Relaxed structures: Pt3Cr on amorphous HfSiO4

The learned potential PET-MAD made the oxide and the electrode by melting and quenching. DFT then relaxed the atoms toward forces of 0.1 eV/Å.

A periodic stack of oxide and electrode (Cr21Hf19O76Pt64Si19), relaxed in r2SCAN:
199
Lattice="10.5 0 0 0 10.5 0 0 0 28.0883" pbc="T T T"
O 1.04 9.895 0.177
O 9.657 2.948 0.48
O 3.898 8.445 0.582
O 6.602 5.067 0.939
Si 5.446 3.915 0.952
O 9.078 0.171 1.148
O 3.936 4.583 1.105
O 7.261 7.614 1.603
O 9.137 5.828 1.684
Hf 0.549 6.259 1.76
Si 1.208 9.854 1.796
O 2.697 6.489 1.949
Hf 7.399 9.623 1.857
O 5.491 10.062 1.978
Hf 9.512 1.95 2.121
O 1.357 4.387 2.097
Si 4.144 9.177 2.076
O 2.751 9.991 2.234
O 5.646 3.095 2.321
Si 2.871 4.893 2.332
O 0.46 8.445 2.267
O 0.647 0.752 2.531
O 7.661 1.482 2.788
Hf 7.336 5.994 2.992
O 4.283 8.215 3.332
Si 6.78 2.711 3.414
O 7.836 3.99 3.513
O 8.403 9.157 3.507
O 3.439 4.554 3.774
O 0.463 6.324 3.815
O 10.233 2.733 3.939
O 5.89 6.318 4.182
Hf 9.925 8.131 4.161
O 8.651 6.429 4.442
Hf 1.158 1.342 4.532
O 0.946 9.72 4.572
Hf 9.957 4.724 4.717
O 3.005 1.691 4.762
O 6.048 2.329 4.786
Hf 4.71 7.586 5.135
Si 2.905 4.829 5.311
O 1.35 4.345 5.395
O 3.233 6.385 5.632
O 4.361 9.534 5.811
Hf 4.513 2.076 6.083
O 10.059 8.52 6.167
Si 0.736 9.627 6.218
O 3.788 3.867 6.262
O 0.512 0.74 6.409
Pt 6.983 3.23 6.942
Pt 7.815 5.742 6.98
O 2.05 9.091 6.956
Si 3.507 9.789 7.143
Pt 6.822 8.398 7.168
Pt 10.353 4.669 7.311
O 3.323 0.9 7.391
Pt 6.966 0.563 7.77
Pt 5.238 6.099 7.913
Pt 9.774 7.317 8.038
O 4.167 9.128 8.451
Pt 0.299 0.849 8.623
Pt 8.8 2.642 8.741
Pt 5.442 2.41 8.926
Cr 6.976 4.571 9.039
Cr 2.846 1.853 9.06
Pt 3.517 4.351 9.064
Cr 7.224 7.091 9.15
Pt 8.665 9.462 9.172
Cr 9.073 5.221 9.316
Cr 5.825 9.416 9.315
Pt 3.264 7.478 9.438
Pt 0.933 3.383 9.544
Pt 1.095 6.057 9.602
Pt 0.82 8.99 9.835
Cr 5.433 6.812 10.366
Cr 9.437 7.186 10.498
Pt 4.425 0.641 10.593
Pt 7.082 0.762 10.64
Cr 1.784 0.954 10.593
Pt 9.697 1.244 10.917
Pt 5.532 4.342 11.027
Pt 8.124 3.515 11.134
Pt 7.18 8.506 11.277
Pt 3.136 5.634 11.371
Cr 7.707 5.995 11.381
Pt 3.08 2.92 11.524
Pt 4.294 8.706 11.742
Pt 10.257 5.081 11.83
Pt 1.292 7.515 12.023
Pt 0.561 10.037 12.508
Cr 5.644 6.424 12.586
Pt 0.778 2.325 12.799
Cr 5.837 10.408 12.83
Pt 3.039 0.436 12.921
Pt 8.446 10.163 12.927
Pt 7.245 1.994 13.041
Pt 9.211 7.577 12.988
Cr 1.88 4.574 13.322
Pt 4.43 4.287 13.465
Pt 7.283 4.656 13.46
Pt 3.42 7.015 13.748
Pt 6.723 8.161 13.883
Pt 10.016 4.159 14.345
Cr 1.882 8.949 14.309
Pt 4.913 1.72 14.406
Pt 0.711 6.658 14.496
Pt 9.404 1.444 14.681
Pt 4.415 9.444 14.735
Pt 2.477 2.698 14.818
Cr 10.151 9.402 14.838
Cr 1.294 0.429 15.011
Pt 6.861 0.114 15.267
Pt 8.581 6.189 15.274
Pt 7.027 2.935 15.561
Pt 2.872 5.225 15.589
Pt 5.729 5.374 15.612
Cr 4.227 7.302 16.102
Pt 6.611 7.723 16.424
Cr 0.462 5.282 16.519
Pt 0.266 2.765 16.624
Cr 4.658 0.422 16.778
Pt 4.527 3.142 16.782
Pt 2.587 9.372 16.82
Pt 0.178 7.954 16.865
Cr 8.519 1.591 17.011
Pt 8.544 9.541 16.987
Pt 0.266 0.197 17.277
Pt 2.557 1.459 17.268
Pt 8.726 4.247 17.304
Pt 2.481 6.811 17.71
Cr 8.602 6.815 17.822
Pt 2.223 4.098 17.898
Pt 6.548 0.345 18.148
Pt 4.814 8.687 18.099
Pt 6.68 2.925 18.286
Pt 6.552 5.616 18.258
Cr 7.645 8.158 18.675
Pt 0.118 5.804 18.808
O 8.004 8.256 20.523
O 9.918 10.192 20.789
Hf 6.829 6.544 21.101
O 4.91 6.446 21.18
O 1.668 1.952 21.418
O 7.7 4.86 21.474
Si 9.123 8.982 21.493
Hf 10.449 1.229 21.92
O 3.305 4.04 21.947
O 9.294 2.78 21.993
O 10.087 7.84 22.07
O 4.122 1.553 22.325
Si 2.858 2.551 22.33
O 10.215 5.23 22.26
Si 8.895 4.29 22.392
O 1.898 6.745 22.375
Hf 3.623 5.886 22.518
O 8.32 9.681 22.727
Si 0.352 6.624 22.803
O 7.133 7.387 22.889
O 5.764 9.694 23.266
Si 7.127 8.869 23.508
O 0.244 0.474 23.681
Hf 5.31 1.021 23.741
O 6.792 2.265 23.668
O 2.319 2.521 23.895
O 8.371 4.345 23.941
O 4.73 6.563 24.077
O 0.239 6.661 24.416
Si 7.193 3.478 24.661
O 3.19 4.796 24.66
O 5.867 4.36 25.009
O 7.454 9.018 25.106
Si 0.589 0.107 25.193
Si 2.298 3.505 25.168
Si 4.662 5.428 25.2
O 2.167 0.07 25.506
O 4.874 1.454 25.597
O 0.783 3.82 25.567
O 10.499 9.137 25.707
O 7.886 2.95 26.023
O 10.184 1.041 26.257
Hf 0.364 7.102 26.3
O 5.044 9.236 26.274
O 3.037 3.025 26.523
Si 6.58 8.796 26.468
O 2.324 7.829 26.581
Hf 9.677 3.393 26.653
O 4.443 5.771 26.748
O 9.308 5.393 26.828
O 6.735 7.242 26.857
Hf 3.243 9.705 26.933
Si 4.276 2.069 26.963
Hf 9.539 9.916 27.433
O 7.426 9.661 27.619
O 9.511 7.856 27.693
O 5.393 2.96 27.756
O 3.719 0.876 27.883
O 1.251 6.052 27.895
Hf 8.013 6.371 28.046
Hf 3.209 6.633 27.991

A periodic stack of oxide and electrode (Cr21Hf19O76Pt64Si19), relaxed in r2SCAN:
199
Lattice="10.5 0 0 0 10.5 0 0 0 26.9462" pbc="T T T"
O 7.145 5.056 0.082
Si 6.276 6.449 0.068
O 5.143 3.466 0.227
Si 3.547 3.725 0.241
O 3.103 7.964 0.159
Si 2.658 9.524 0.245
Si 6.759 3.497 0.361
O 3.024 5.262 0.444
O 7.198 7.655 0.577
Si 10.134 10.018 0.911
O 6.419 10.341 0.853
O 10.343 6.077 0.972
Si 3.499 6.668 1.112
O 1.273 9.706 1.149
O 5.098 6.459 1.203
O 3.657 10.417 1.161
O 3.045 2.91 1.562
O 7.404 2.991 1.733
O 9.343 8.854 1.657
O 10.13 0.845 1.841
O 10.423 3.349 1.832
Si 5.112 10.494 1.85
Hf 7.444 8.867 2.127
O 2.79 6.9 2.523
Hf 0.193 5.066 2.643
O 5.194 1.27 2.784
Hf 8.956 2.407 2.8
O 5.272 9.165 2.797
Hf 1.273 0.517 3.112
Si 3.082 3.257 3.127
O 7.959 0.217 3.179
O 2.05 4.459 3.412
O 2.692 1.812 3.834
O 4.497 3.56 3.869
O 9.291 4.224 3.907
O 7.117 7.874 3.855
O 10.433 1.52 4.247
O 1.385 9.563 4.247
O 0.621 6.412 4.339
O 4.848 6.428 4.339
Hf 2.76 6.315 4.46
Si 7.668 0.618 4.723
Hf 4.675 1.394 4.691
O 7.702 2.274 4.672
Hf 5.088 8.58 4.805
O 6.219 0.015 5.133
O 7.236 5.481 5.131
Si 7.49 7.084 5.221
O 3.795 10.259 5.342
Hf 5.225 4.74 5.466
O 8.988 7.5 5.547
O 3.301 7.928 5.483
O 8.82 0.157 5.764
Si 10.117 1.158 5.847
Si 10.41 6.76 5.784
Hf 8.674 4.015 5.909
O 3.297 4.999 5.904
O 5.223 2.644 6.147
O 6.37 7.736 6.251
Hf 2.045 9.385 6.254
O 0.899 0.476 6.46
O 10.039 5.343 6.485
O 0.893 7.766 6.532
O 9.755 2.537 6.568
Cr 5.327 2.691 7.928
Pt 6.841 4.529 8.038
Pt 4.068 5.15 7.982
Cr 6.255 7.301 8.24
Pt 2.994 2.642 8.559
Pt 6.745 9.901 8.636
Pt 1.035 4.644 8.689
Pt 8.698 8.147 8.742
Pt 2.439 0.014 8.806
Pt 9.184 0.23 9.142
Pt 0.547 2.025 9.259
Pt 7.252 2.065 9.323
Pt 4.316 8.668 9.251
Pt 2.337 6.862 9.355
Pt 0.572 8.832 9.541
Pt 4.83 0.878 9.696
Cr 10.299 6.409 9.812
Pt 9.249 3.827 9.873
Pt 7.743 6.047 9.926
Pt 4.952 6.217 10.175
Cr 6.571 8.211 10.332
Pt 5.127 3.483 10.375
Pt 2.671 4.506 10.699
Cr 2.766 1.78 10.959
Cr 7.347 4.059 11.449
Pt 2.559 9.598 11.401
Pt 0.012 0.112 11.482
Pt 8.754 8.23 11.508
Pt 6.642 10.439 11.568
Pt 8.523 1.893 11.845
Pt 0.523 2.869 11.832
Pt 1.113 7.253 11.763
Pt 9.433 5.573 12.108
Pt 4.827 8.435 12.098
Cr 4.305 0.873 12.274
Pt 6.623 6.328 12.364
Cr 1.308 5.008 12.642
Pt 6.011 2.575 12.793
Pt 3.63 6.052 12.757
Cr 1.903 1.008 12.9
Pt 3.355 3.178 12.941
Pt 8.827 9.882 13.503
Pt 1.006 9.202 13.672
Pt 7.822 4.52 14.064
Pt 3.565 9.834 14.204
Pt 6.267 9.83 14.17
Pt 10.408 3.562 14.341
Pt 0.161 6.576 14.359
Pt 8.063 7.388 14.373
Pt 7.963 1.816 14.461
Pt 5.127 4.453 14.602
Pt 5.287 7.318 14.552
Cr 2.659 7.484 14.814
Pt 2.311 4.891 14.858
Pt 10.443 0.878 15.059
Pt 5.075 1.663 15.135
Pt 2.387 1.899 15.167
Cr 9.95 8.841 15.638
Cr 8.091 10.164 15.866
Cr 6.701 5.913 16.209
Pt 9.233 5.278 16.299
Pt 1.748 9.717 16.296
Pt 6.877 3.411 16.402
Pt 4.108 5.973 16.494
Cr 3.827 8.411 16.507
Cr 3.773 3.451 16.618
Pt 9.424 2.643 16.812
Pt 5.676 10.011 16.773
Pt 1.098 6.721 16.855
Pt 8.196 7.7 17.005
Pt 1.222 3.89 17.054
Pt 9.925 0.014 17.726
Pt 2.209 1.539 17.826
Pt 7.523 1.31 17.98
Pt 5.727 7.498 18.028
Pt 4.956 1.803 18.103
Pt 5.466 4.552 18.346
Cr 2.969 4.659 18.517
Cr 0.991 8.64 18.511
Pt 3.603 9.903 18.469
Cr 7.471 9.441 18.603
Pt 3.056 7.259 18.656
Cr 9.882 7.984 18.854
Hf 0.176 2.462 19.403
Cr 3.392 3.135 19.511
Cr 8.501 10.13 19.855
O 9.597 3.994 19.989
O 9.469 6.694 20.401
O 9.999 1.054 20.665
O 1.842 2.524 20.651
O 7.186 5.026 20.75
Si 8.789 5.115 20.776
O 3.867 3.617 21.378
O 7.812 0.388 21.628
O 6.096 2.376 21.821
Hf 5.768 4.329 22.016
Si 9.866 6.877 22.045
Si 9.296 1.061 22.128
Si 2.636 2.779 22.091
O 9.315 5.354 22.333
O 0.921 7.052 22.323
Si 6.486 0.979 22.471
O 5.338 10.376 22.593
O 9.165 2.546 22.708
O 8.951 7.99 22.76
O 3.092 1.504 22.971
O 1.724 3.745 22.98
O 9.902 0.006 23.135
O 4.62 5.643 23.135
O 6.505 7.435 23.329
O 1.92 9.467 23.444
O 6.892 4.287 23.649
Hf 3.766 10.297 23.837
O 7.176 1.348 23.943
Si 5.159 6.87 24.021
Hf 1.913 7.478 23.965
Si 7.896 7.897 24.023
O 3.954 8.015 24.029
Hf 8.28 3.229 24.358
Hf 1.206 3.598 24.837
O 7.609 9.284 24.792
Hf 0.477 10.32 24.751
O 0.46 1.787 24.939
O 1.403 5.759 25.017
O 8.477 6.825 25.074
O 0.483 8.119 25.234
O 9.768 4.32 25.288
O 5.03 0.186 25.35
O 5.511 6.578 25.588
Hf 6.873 0.329 25.718
O 2.413 10.196 25.765
O 2.83 3.189 25.878
Hf 10.155 6.287 25.971
O 7.377 2.479 26.151
O 9.656 10.307 26.37

A periodic stack of oxide and electrode (Cr21Hf19O76Pt64Si19), relaxed in r2SCAN:
199
Lattice="10.5 0 0 0 10.5 0 0 0 26.7752" pbc="T T T"
Si 1.767 7.753 0.047
O 6.076 1.628 0.151
O 8.89 8.749 0.218
O 3.937 0.343 0.264
Hf 5.651 3.671 0.29
O 5.582 7.049 0.328
O 9.112 1.095 0.428
O 6.188 9.57 0.67
Si 5.363 0.426 1.038
O 4.046 4.953 0.992
O 1.704 9.093 0.99
Hf 2.186 0.718 1.254
O 8.94 6.501 1.293
O 1.998 6.695 1.436
O 0.11 4.265 1.457
Si 5.713 8.195 1.466
O 2.646 2.567 1.745
Hf 2.03 4.482 1.758
Si 9.306 1.165 2.046
O 4.287 8.456 2.141
O 6.489 4.282 2.154
Hf 8.877 4.546 2.291
O 0.404 0.911 2.432
O 6.878 7.847 2.498
O 5.31 0.682 2.603
O 8.767 2.576 2.593
Hf 8.72 8.406 2.562
O 8.555 10.336 2.6
Hf 2.383 8.128 2.818
O 2.65 10.243 3.14
O 0.326 8.393 3.261
O 5.017 5.997 3.595
Si 5.811 4.554 3.684
O 1.918 4.855 3.669
O 9.465 5.611 3.835
O 4.875 3.325 4.146
Hf 4.659 10.324 4.285
Hf 1.353 0.824 4.408
O 0.828 2.654 4.534
O 3.109 7.526 4.548
O 8.774 8.495 4.694
O 6.987 4.707 4.786
Si 4.669 7.081 4.797
O 5.412 8.546 4.759
Si 10.395 8.556 4.852
Si 1.544 4.019 5.021
O 3.145 0.956 5.264
Si 9.881 5.882 5.386
O 0.449 9.925 5.434
O 5.671 0.869 5.55
O 0.371 7.193 5.567
Hf 4.425 2.544 5.947
O 2.83 3.756 5.919
O 0.337 4.702 5.911
O 5.122 6.324 6.146
O 8.565 6.231 6.265
Hf 6.715 5.332 6.724
Cr 8.278 8.23 6.708
O 5.654 3.63 7.097
Pt 6.155 9.704 7.159
Pt 2.05 1.289 7.696
Pt 0.272 3.39 8.145
Cr 9.382 8.376 8.112
Pt 1.416 7.796 8.223
Pt 9.993 0.617 8.379
Pt 7.363 1.113 8.586
Pt 6.869 7.626 8.6
Pt 4.089 8.478 8.724
Pt 4.467 0.939 8.763
Pt 8.24 3.597 8.793
Cr 5.741 3.108 8.927
Pt 3.069 3.411 8.993
Pt 9.075 6.091 9.396
Pt 1.285 5.522 9.535
Pt 3.913 5.773 9.578
Cr 6.102 9.678 9.704
Pt 1.845 10.019 9.659
Pt 6.52 5.322 9.759
Cr 1.072 1.979 9.859
Pt 8.557 9.717 10.15
Cr 9.12 1.726 10.491
Cr 2.527 7.549 10.513
Pt 0.048 7.948 10.587
Cr 3.11 1.645 10.829
Pt 10.063 3.982 10.848
Pt 6 1.301 11.008
Pt 5.388 7.503 10.973
Pt 4.055 9.888 11.231
Pt 4.74 3.671 11.365
Cr 7.995 7.415 11.386
Pt 7.509 3.413 11.487
Pt 2.096 3.713 11.728
Pt 0.731 0.754 11.906
Pt 6.725 9.454 12.272
Pt 1.048 6.217 12.419
Pt 3.678 5.942 12.545
Pt 1.761 8.93 12.508
Pt 6.359 5.609 12.618
Pt 8.993 5.599 12.729
Pt 9.487 9.136 12.71
Pt 8.175 1.212 12.854
Cr 4.224 8.345 13.08
Pt 4.449 1.344 13.202
Pt 10.322 2.858 13.243
Cr 7.576 7.562 13.677
Cr 2.173 2.063 13.779
Pt 7.28 3.739 14.303
Pt 4.634 3.827 14.335
Pt 1.942 4.533 14.351
Pt 0.374 0.261 14.552
Pt 2.473 7.317 14.59
Pt 5.31 6.772 14.706
Pt 9.854 7.258 14.668
Pt 5.618 9.551 14.693
Pt 2.99 9.976 14.666
Pt 8.211 9.885 14.9
Cr 6.521 1.37 15.163
Pt 9.753 4.575 15.217
Pt 8.898 2.002 15.488
Cr 3.38 1.845 15.615
Cr 0.833 8.819 15.982
Pt 7.642 6.465 16.11
Pt 1.062 2.48 16.154
Pt 1.182 6.234 16.591
Cr 7.673 3.941 16.755
Pt 5.317 2.747 16.929
Pt 3.032 4.115 16.854
Cr 2.883 8.278 16.901
Pt 4.944 0.151 16.986
Pt 5.448 5.293 16.958
Pt 5.258 7.943 17.047
Cr 9.542 7.929 17.066
Pt 2.173 0.183 17.155
Cr 7.285 1.185 17.222
Pt 9.898 0.045 17.279
Pt 7.494 9.251 17.323
Pt 9.43 5.467 17.811
Pt 9.647 2.767 17.985
Pt 3.423 6.365 18.341
Pt 0.937 8.566 18.477
Cr 1.223 4.176 18.616
Pt 7.159 2.915 18.94
Cr 1.062 5.834 19.184
O 2.007 3.038 20.183
O 4.685 3.756 20.264
Si 3.125 7.318 20.34
O 3.895 1.124 20.423
O 2.846 8.913 20.435
Si 3.553 2.668 20.583
O 1.776 6.481 21.121
O 7.228 3.227 21.181
O 4.385 7.13 21.395
Hf 3.535 10.182 21.767
O 9.809 2.462 22.043
Hf 1.174 2.574 22.015
Hf 5.571 3.864 22.027
O 7.85 0.154 22.281
O 1.66 0.639 22.262
O 3.511 2.854 22.309
O 5.406 9.714 22.346
Hf 8.015 2.063 22.598
O 6.371 5.837 22.586
Si 1.133 6.013 22.568
O 10.064 6.358 22.64
O 1.409 4.44 22.842
Si 4.906 6.575 22.79
O 4.14 5.149 23.02
Si 6.873 9.587 22.999
O 7.528 8.123 23.086
O 2.41 8.933 23.088
O 5.941 2.315 23.312
Hf 8.27 6.311 23.446
O 8.171 4.202 23.827
O 2.001 6.545 23.845
O 4.473 7.57 24.001
O 3.636 0.443 24.057
Hf 1.566 0.057 24.237
O 1.543 2.348 24.164
Hf 3.149 3.972 24.308
Si 2.854 7.871 24.265
O 6.754 10.127 24.614
O 10.117 10.25 24.625
Hf 5.23 1.137 24.811
O 8.139 1.849 24.755
Si 8.442 3.395 25.219
O 8.508 6.616 25.35
O 2.093 8.824 25.4
O 4.324 2.787 25.463
O 4.953 5.101 25.51
O 10 3.412 25.618
Si 0.965 2.796 25.669
Hf 8.578 10.427 25.76
O 1.968 4.035 26.006
O 3.101 6.939 26.068
O 1.254 1.318 26.304
O 0.366 7.139 26.275
O 7.514 3.933 26.43
Si 4.378 6.103 26.637
Si 9.295 7.187 26.633

A periodic stack of oxide and electrode (Cr21Hf19O76Pt64Si19), relaxed in r2SCAN:
199
Lattice="10.5 0 0 0 10.5 0 0 0 27.3088" pbc="T T T"
O 4.07 9.738 0.027
O 9.531 3.296 0.06
Si 9.127 8.66 0.272
O 2.199 2.876 0.539
O 5.752 7.427 0.552
O 8.836 10.255 0.561
Hf 7.77 3.945 0.684
O 1.492 0.094 0.95
O 4.548 1.524 1.161
Hf 0.401 4.095 1.16
O 2.824 7.666 1.156
O 7.386 1.935 1.592
O 8.964 7.75 1.586
Si 7.848 0.357 1.681
Hf 4.97 8.75 1.774
O 6.486 10.011 1.825
Hf 2.44 1.431 1.985
O 6.037 4.226 1.959
O 9.056 4.819 1.99
O 0.902 5.956 2.35
O 0.659 2.5 2.514
Si 2.247 6.902 2.501
Hf 5.602 2.337 2.833
O 3.553 9.989 2.754
O 3.547 6.06 3.001
O 8.759 0.246 3.083
Hf 9.346 6.513 3.082
O 3.602 2.552 3.401
O 5.616 7.827 3.406
O 1.668 8.228 3.351
Hf 5.489 5.603 3.466
O 7.45 6.168 3.812
Si 2.496 9.534 3.924
O 1.746 0.546 4.008
Hf 10.214 1.795 4.195
O 8.944 8.237 4.227
O 5.769 1.05 4.26
O 8.537 2.764 4.466
O 6.053 3.748 4.452
Si 8.786 9.814 4.468
O 9.947 5.607 4.912
Hf 6.839 7.744 5.117
O 7.333 9.761 5.189
O 9.878 0.133 5.29
Hf 2.933 2.159 5.275
O 0.931 2.866 5.322
O 3.174 9.089 5.296
Si 7.32 3.29 5.419
O 5.28 6.335 5.415
O 2.212 6.413 5.465
Hf 1.278 4.848 6.034
O 3.137 3.898 6.088
Hf 5.862 0.464 6.177
Hf 3.72 7.379 6.235
O 7.878 4.535 6.283
Si 9.024 5.657 6.282
O 4.002 1.04 6.417
O 6.868 2.146 6.46
O 8.219 7.056 6.569
O 5.519 8.702 6.583
O 10.251 5.405 7.304
Pt 2.608 4.168 8.245
Pt 10.027 9.459 8.179
Cr 7.999 7.884 8.342
Pt 1.958 8.573 8.279
Cr 6.051 8.431 8.378
Pt 5.233 4.275 8.495
Pt 3.93 6.581 8.737
Pt 7.545 10.323 8.735
Pt 9.139 1.968 8.893
Pt 1.27 1.964 9.278
Pt 6.45 2.086 9.277
Pt 10.448 4.291 9.27
Cr 1.41 6.367 9.38
Pt 6.504 6.307 9.536
Pt 3.874 2.102 9.646
Pt 9.152 6.433 10.11
Cr 0.366 8.133 10.114
Pt 5.098 10.143 10.108
Pt 7.91 4.037 10.29
Pt 2.507 10.41 10.363
Pt 10.233 0.101 10.544
Pt 2.372 4.183 10.791
Pt 2.868 7.841 10.842
Cr 5.189 4.293 10.877
Pt 8.113 8.774 10.889
Cr 10.223 2.685 11.132
Pt 8.034 1.336 11.452
Pt 5.483 7.899 11.483
Cr 5.534 1.69 11.553
Cr 4.163 5.72 11.663
Pt 0.929 6.231 11.865
Cr 7.081 5.974 12.082
Pt 9.35 4.692 12.477
Pt 0.885 8.929 12.453
Pt 1.049 1.03 12.606
Pt 3.759 0.482 12.67
Pt 6.873 3.51 12.749
Pt 6.608 10.075 12.767
Pt 3.947 3.299 12.891
Pt 9.104 7.392 12.875
Cr 9.257 10.11 13.04
Pt 1.221 3.646 13.186
Pt 3.566 8.414 13.384
Pt 9.368 2.179 13.598
Pt 5.234 5.512 13.862
Pt 2.579 5.878 13.964
Pt 6.669 7.7 14.116
Pt 5.592 1.689 14.284
Cr 7.832 5.499 14.259
Pt 2.46 1.694 14.724
Pt 10.295 5.676 14.792
Pt 1.342 8.038 14.953
Pt 7.958 0.447 15.104
Pt 0.332 0.094 15.186
Pt 9.051 8.495 15.207
Pt 5.502 9.759 15.288
Pt 7.496 3.196 15.391
Cr 2.972 9.839 15.44
Cr 2.842 4.033 15.529
Cr 4.681 3.685 15.553
Pt 0.185 2.942 15.748
Pt 4.271 7.425 15.725
Pt 6.363 5.529 16.26
Pt 4.221 1.25 16.73
Pt 8.926 4.725 17.052
Pt 10.454 7.229 17.221
Pt 1.043 4.943 17.279
Cr 6.604 0.233 17.384
Pt 8.595 1.973 17.488
Pt 1.63 9.252 17.477
Pt 8.936 9.82 17.549
Pt 7.923 7.339 17.579
Cr 4.337 9.348 17.552
Pt 2.216 2.777 17.663
Pt 0.472 0.988 17.827
Pt 4.164 4.718 17.815
Pt 2.642 6.881 17.81
Pt 6.1 2.745 18.021
Pt 5.318 7.133 18.317
Cr 2.888 0.447 18.738
Cr 6.72 9.199 18.663
Pt 6.933 5.084 18.789
Cr 3.942 2.655 19.228
Cr 3.556 8.748 19.229
Cr 4.992 0.775 19.348
O 0.709 4.575 20.335
O 7.614 9.323 20.515
O 9.001 6.442 20.681
O 3.307 3.409 20.826
O 8.72 3.811 20.803
Si 9.764 5.035 20.972
O 5.666 0.451 21.226
Si 1.969 4.263 21.32
Si 7.232 0.051 21.518
O 8.126 1.385 21.541
O 6.26 3.292 21.631
Si 7.828 2.962 21.837
Hf 8.022 7.716 21.838
Hf 4.712 2.172 21.903
O 2.507 5.678 21.865
O 10.121 5.13 22.538
O 1.456 3.34 22.566
O 6.388 6.961 22.61
O 2.458 8.176 22.644
O 7.488 9.737 22.938
O 2.801 1.214 23.098
Si 2.52 6.642 23.152
O 9.325 7.495 23.304
O 8.205 3.307 23.386
O 3.926 3.373 23.545
Si 2.409 2.71 23.688
Hf 2.914 9.774 23.68
O 5.843 1.54 23.756
Si 10.088 6.135 23.78
O 3.994 6.39 23.858
Si 5.617 6.425 23.934
O 1.193 6.365 24.116
O 4.764 9.442 24.095
O 6.281 4.906 24.205
Si 7.824 4.285 24.623
Hf 6.358 10.336 24.566
O 9.043 5.349 24.816
O 1.854 2.972 25.163
Hf 5.184 3.091 25.16
O 6.069 7.252 25.24
O 2.067 9.521 25.308
O 7.191 3.332 25.826
O 4.13 1.545 25.881
O 3.956 4.204 26.222
O 6.283 0.418 26.475
Si 2.407 3.799 26.501
O 7.958 8.236 26.51
Si 6.802 7.091 26.706
O 1.385 4.967 26.921
O 7.402 5.633 26.988
O 0.093 8.435 26.986
Si 4.775 0.667 27.079
Hf 1.941 9.053 27.231
